Relaxed surfaces of Ti2ZnN (P63/mmc)

Miller indices refer to the conventional cell with roughly a = 3.0 Å, c = 13.3 Å. A slab's termination, or an adsorbate's site, needn't be the most stable one. Unless it was free, the lattice is the bulk crystal's, which may come from another functional.

A (0001) slab with OH added as an adsorbate (HN8OTi16Zn8), relaxed in RPBE with the first 16 atoms held:
34
Lattice="6.0899 0 0 -3.0449 5.274 0 0 0 25.9717" pbc="T T F"
Zn 0 1.758 6.154
Zn 3.045 1.758 6.154
Zn -1.522 4.395 6.154
Zn 1.522 4.395 6.154
Ti 1.522 0.879 8.334
Ti 4.567 0.879 8.334
Ti 0 3.516 8.334
Ti 3.045 3.516 8.334
N 0 0 9.482
N 3.045 0 9.482
N -1.522 2.637 9.482
N 1.522 2.637 9.482
Ti 0 1.758 10.609
Ti 3.045 1.758 10.609
Ti -1.522 4.395 10.609
Ti 1.522 4.395 10.609
Zn 1.522 0.879 12.876
Zn 4.567 0.879 12.877
Zn 0 3.516 12.867
Zn 3.045 3.516 12.877
Ti 0 1.753 15.14
Ti 3.045 1.758 15.136
Ti -1.527 4.398 15.14
Ti 1.527 4.398 15.14
N 0 0 16.244
N 3.045 0.002 16.266
N 1.524 2.636 16.266
N 4.565 2.636 16.266
Ti 1.52 0.878 17.409
Ti 4.57 0.878 17.409
Ti 0 3.516 17.356
Ti 3.045 3.519 17.408
O 3.045 1.757 18.681
H 3.045 1.757 19.648

A (0001) slab with OH added as an adsorbate (HN8OTi16Zn8), relaxed in RPBE with the first 16 atoms held:
34
Lattice="6.0899 0 0 -3.0449 5.274 0 0 0 25.9717" pbc="T T F"
Zn 0 1.758 6.154
Zn 3.045 1.758 6.154
Zn -1.522 4.395 6.154
Zn 1.522 4.395 6.154
Ti 1.522 0.879 8.334
Ti 4.567 0.879 8.334
Ti 0 3.516 8.334
Ti 3.045 3.516 8.334
N 0 0 9.482
N 3.045 0 9.482
N -1.522 2.637 9.482
N 1.522 2.637 9.482
Ti 0 1.758 10.609
Ti 3.045 1.758 10.609
Ti -1.522 4.395 10.609
Ti 1.522 4.395 10.609
Zn 1.523 0.879 12.875
Zn 4.567 0.879 12.875
Zn 0 3.516 12.859
Zn 3.045 3.515 12.875
Ti -0.001 1.771 15.131
Ti -1.512 4.388 15.131
Ti 1.51 4.388 15.132
Ti 3.044 1.758 15.165
N 6.089 0 16.183
N 3.044 0 16.266
N 1.522 2.637 16.265
N 4.566 2.637 16.264
Ti 1.501 0.868 17.421
Ti 4.586 0.868 17.421
Ti -0.002 3.515 17.368
Ti 3.044 3.539 17.422
O 3.042 5.271 18.729
H 3.043 5.271 19.699
